Relaxed structures: I23 Bi12SiO20(110) on P42/n Ag4SiO4(111)

1 cell of Bi12SiO20(110) on 1 of Ag4SiO4(111), with [1-11] along [01-1]; the film is strained by +3.9% and −1.5% in the plane and −0.1% along its normal. The learned potential PET-MAD placed the film on the substrate, for up to three pairs of terminations. DFT then relaxed up to 6 Å on each side of the interface, with the rest of the substrate held and the rest of the film rigid, and the same atoms of each slab alone.

The interface (56 Ag, 36 Bi, 116 O and 17 Si atoms), relaxed in r2SCAN+rVV10:
225
Lattice="8.7504 0 0 -2.4989 8.386 0 0 0 60.48" pbc="T T F"
O 5.314 0.776 7.318
Ag 3.445 0.175 7.763
O 7.308 2.496 7.931
O 4.784 3.377 7.93
Ag 0.129 1.169 8.159
Si 5.727 2.068 8.202
O -0.975 7.999 8.296
Ag 2.669 2.807 8.413
Ag -0.758 4.132 9.045
Ag 5.302 5.147 8.963
Ag 2.081 6.796 9.635
O 5.639 1.649 9.819
Si -1.166 7.322 9.79
O -0.208 5.983 9.879
O 6.025 6.887 10.002
Ag 4.436 8.331 10.087
Ag 3.792 0.92 10.627
O 2.537 3.102 10.614
O 1.819 0.023 10.915
Ag 0.637 2.369 11.132
O 4.678 4.578 11.366
O 2.209 5.555 11.512
Ag 6.277 3.207 11.596
Si 3.112 4.209 11.661
O 7.615 1.556 11.9
Ag -0.215 5.244 11.971
Ag 5.456 6.188 12.499
Ag 2.694 7.342 12.523
Ag -0.364 8.21 13.027
O 3.043 3.582 13.174
Si 7.497 0.935 13.402
Ag 4.317 1.89 13.486
O 5.909 7.968 13.536
O 5.94 0.553 13.733
Ag 1.298 2.724 14.013
O 0.056 4.939 14.095
O 8.063 2.055 14.453
Ag 6.821 4.269 14.534
O 2.179 6.441 14.814
O -0.289 7.412 15.012
Ag 3.803 5.104 15.061
Si 0.623 6.059 15.145
O 5.076 3.412 15.373
Ag 5.984 7.17 15.521
Ag 2.655 0.852 15.986
Ag 2.965 8.004 16.047
Ag -0.364 1.687 16.513
O 0.544 5.444 16.66
Si 4.998 2.797 16.888
O 5.909 1.445 17.021
Ag 1.818 3.753 16.972
O 3.441 2.416 17.219
Ag -1.201 4.587 17.499
O 6.308 6.802 17.581
O 5.564 3.917 17.939
Ag 4.323 6.132 18.02
O -0.32 8.304 18.3
O 8.461 0.889 18.498
Ag 1.304 6.966 18.547
Si -1.876 7.922 18.631
O 2.578 5.275 18.859
Ag 5.984 0.647 19.006
Ag 2.965 1.481 19.533
Ag 0.156 2.715 19.472
Ag 5.888 3.549 19.998
O -1.955 7.307 20.146
Si 2.499 4.66 20.374
O 3.41 3.308 20.507
Ag -0.681 5.616 20.458
O 0.942 4.279 20.705
Ag 5.05 6.45 20.985
O 6.308 0.279 21.066
O 3.065 5.78 21.424
Ag 1.824 7.995 21.506
O -0.32 1.78 21.786
Ag 1.304 0.443 22.033
O 5.963 2.751 21.984
Si 6.874 1.399 22.117
O 0.079 7.138 22.345
Ag 3.485 2.51 22.492
Ag 0.466 3.344 23.019
Ag 6.408 4.578 22.958
Ag 3.389 5.412 23.484
O 6.795 0.784 23.632
Si 0 6.523 23.86
Ag 5.57 7.478 23.944
O 0.912 5.17 23.993
O -1.557 6.141 24.191
Ag 2.551 8.313 24.471
O 3.809 2.142 24.552
O 0.566 7.643 24.91
Ag 1.824 1.472 24.992
O 5.932 3.643 25.272
Ag 7.555 2.306 25.519
O 3.464 4.614 25.469
Si 4.375 3.262 25.603
O 0.079 0.615 25.831
Ag 0.986 4.373 25.978
Ag 6.696 5.234 26.482
Ag 3.9 6.432 26.476
Ag 0.852 7.327 27.006
O 4.289 2.66 27.124
Si 6.25 8.38 27.347
Ag 5.571 0.985 27.509
O -1.594 7.033 27.494
O 4.689 8.015 27.671
Ag 2.522 1.8 27.915
O 1.298 4.052 28.027
O 0.564 1.123 28.375
Ag -0.735 3.196 28.373
O 3.406 5.593 28.836
Ag 5.026 4.201 28.979
O 0.894 6.506 29.012
Si 1.844 5.169 29.098
Ag -1.367 5.812 29.364
O 6.24 2.504 29.463
Ag 1.327 8.349 30.043
Ag 4.017 7.286 30.051
Ag 0.371 1.091 30.566
O 1.697 4.507 30.582
Ag 3.019 2.93 30.755
Si 6.099 1.949 31.028
Ag -0.257 3.832 31.096
O 6.953 0.585 31.248
O 4.508 1.605 31.288
O -0.465 8.246 31.67
O 6.588 3.177 32.02
Bi -1.748 6.546 32.341
O 0.281 2.063 32.856
O -0.141 5.407 32.959
Bi 2.094 1.14 33.365
O 2.999 6.119 33.364
Bi 4.167 4.285 33.593
O 5.804 5.517 33.953
O -1.532 7.837 34.082
Bi 7.737 3.162 34.164
Bi 1.251 6.179 34.405
O 5.409 2.416 34.56
Bi 4.843 7.981 34.7
O 1.218 4.054 34.865
O 8.093 1.456 35.616
O 5.31 0.012 35.749
O 3.798 4.647 35.696
O 3.137 1.562 35.827
Si 4.788 1.577 35.82
O 5.429 7.142 36.519
Bi 2.075 3.684 36.742
Bi 5.695 4.998 36.794
Bi -0.585 7.886 37.061
O 5.316 2.278 37.21
O 1.451 5.778 37.245
O -0.347 3.591 37.537
Bi 7.735 1.628 37.843
Bi 2.872 7.121 38.015
O 1.074 1.019 38.192
O 4.333 5.069 38.381
O -1.425 6.338 38.416
O 1.032 8.261 38.486
Bi 3.855 1.972 39.164
Bi -0.155 4.952 39.285
O 5.542 1.147 40.034
O 6.679 4.051 39.969
O 2.675 6.303 40.071
O -0.267 2.019 40.256
Bi 5.071 5.49 40.443
Bi 0.913 0.193 40.604
O 2.619 1.377 40.942
O 4.149 3.725 41.113
Bi 6.783 2.365 41.409
O -0.259 6.455 41.439
Bi 2.213 7.554 41.662
Bi 2.018 3.777 41.766
O 4.335 8.156 41.929
O 0.643 0.612 42.779
O -0.376 4.121 42.776
Si -0.859 5.697 42.78
O 2.587 5.688 42.779
O 6.243 5.705 42.773
O 2.511 2.995 43.632
Bi 5.229 7.906 43.791
Bi 2.539 0.794 43.9
O -0.311 6.479 44.13
Bi 5.019 3.681 44.155
O 7.066 1.544 44.449
O 2.75 7.796 44.62
Bi 2.11 5.821 44.953
Bi -0.254 2.929 45.126
O 4.199 5.212 45.302
O 1.207 0.876 45.491
O 4.2 2.145 45.527
O 6.657 4.068 45.596
Bi -1.77 6.165 46.274
Bi 5.47 0.759 46.395
O -0.083 5.34 47.144
O 1.054 8.244 47.079
O -0.451 2.11 47.182
O 2.859 6.213 47.366
Bi 1.945 1.297 47.554
Bi 4.038 4.386 47.714
O 5.72 5.627 48.028
O -1.465 7.921 48.257
O 5.41 2.114 48.461
Bi 1.135 6.542 48.513
Bi -0.907 3.376 48.788
Bi 5.174 7.961 48.832
O 1.209 3.85 49.078
O 3.774 4.756 49.842
Si 4.823 1.526 49.877
O 8.168 1.521 49.941
O 3.178 1.637 49.868
O 2.674 8.269 49.974
O 5.495 7.255 50.744
Bi 2.277 3.602 50.889
O 5.476 2.322 51.127
Bi 5.571 5.12 51.275
O 1.471 5.717 51.403
Bi -0.712 8.073 51.428
O -0.48 3.761 51.842
Bi 7.68 1.77 52.025
Bi 2.861 7.28 52.059
O 0.976 1.25 52.441
O -1.528 6.351 52.543
O 3.997 5.451 52.567
O 0.848 7.65 52.944
Bi 0.203 5.415 53.153

The strained slab of I23 Bi12SiO20(110) alone (36 Bi, 60 O and 3 Si atoms), relaxed in r2SCAN+rVV10:
99
Lattice="8.7504 0 0 -2.4989 8.386 0 0 0 34.56" pbc="T T F"
Bi -1.444 6.648 6.926
O 0.512 7.874 7.103
O 0.025 1.889 7.51
O -0.062 5.239 7.511
O 3.102 6.209 7.636
Bi 2.102 1.319 8.013
Bi 4.187 4.391 8.048
O 5.915 5.53 8.25
Bi 1.365 6.517 8.632
O -1.498 7.942 8.68
Bi -0.739 3.308 8.791
O 5.329 2.432 8.935
Bi 4.974 8.108 9.173
O 1.315 3.877 9.319
O 3.084 1.441 10.097
O 3.805 4.783 10.126
O 5.338 0.027 10.176
O 8.164 1.488 10.216
Si 4.76 1.57 10.185
O 5.514 7.165 10.986
Bi 2.087 3.758 11.229
Bi 5.681 5.011 11.281
O 5.161 2.294 11.6
Bi -0.623 7.857 11.551
O 1.433 5.759 11.807
O -0.312 3.596 12.028
Bi 7.729 1.633 12.34
Bi 2.866 7.126 12.513
O 1.068 1.024 12.69
O 4.327 5.074 12.878
O -1.431 6.343 12.914
O 1.026 8.266 12.984
Bi 3.849 1.977 13.661
Bi -0.161 4.957 13.782
O 5.536 1.152 14.532
O 6.673 4.056 14.467
O 2.669 6.308 14.569
O -0.273 2.025 14.754
Bi 5.065 5.495 14.941
Bi 0.907 0.198 15.102
O 2.613 1.382 15.44
O 4.143 3.73 15.611
Bi 6.777 2.37 15.907
O -0.265 6.46 15.937
Bi 2.208 7.559 16.16
Bi 2.012 3.782 16.264
O 4.329 8.161 16.427
O 0.637 0.617 17.277
O -0.382 4.126 17.274
Si -0.865 5.702 17.278
O 2.581 5.692 17.277
O 6.237 5.71 17.271
O 2.505 3 18.13
Bi 5.223 7.911 18.289
Bi 2.533 0.799 18.397
O -0.317 6.484 18.628
Bi 5.014 3.686 18.653
O 7.06 1.55 18.947
O 2.744 7.801 19.117
Bi 2.104 5.826 19.451
Bi -0.26 2.933 19.623
O 4.194 5.217 19.8
O 1.201 0.881 19.988
O 4.194 2.15 20.024
O 6.651 4.073 20.094
Bi -1.775 6.17 20.771
Bi 5.464 0.764 20.893
O -0.089 5.345 21.642
O 1.048 8.249 21.577
O -0.457 2.115 21.679
O 2.853 6.218 21.864
Bi 1.939 1.302 22.051
Bi 4.032 4.391 22.212
O 5.714 5.632 22.526
O -1.471 7.926 22.755
O 5.405 2.119 22.959
Bi 1.129 6.547 23.011
Bi -0.913 3.381 23.286
Bi 5.168 7.966 23.33
O 1.203 3.855 23.575
O 3.768 4.761 24.339
Si 4.817 1.53 24.375
O 8.162 1.526 24.439
O 3.173 1.642 24.366
O 2.668 8.274 24.472
O 5.489 7.26 25.241
Bi 2.271 3.607 25.387
O 5.47 2.327 25.624
Bi 5.565 5.125 25.773
O 1.466 5.722 25.901
Bi -0.718 8.078 25.926
O -0.486 3.766 26.34
Bi 7.674 1.775 26.523
Bi 2.855 7.285 26.557
O 0.97 1.255 26.938
O -1.534 6.356 27.041
O 3.991 5.456 27.064
O 0.842 7.655 27.442
Bi 0.197 5.42 27.651
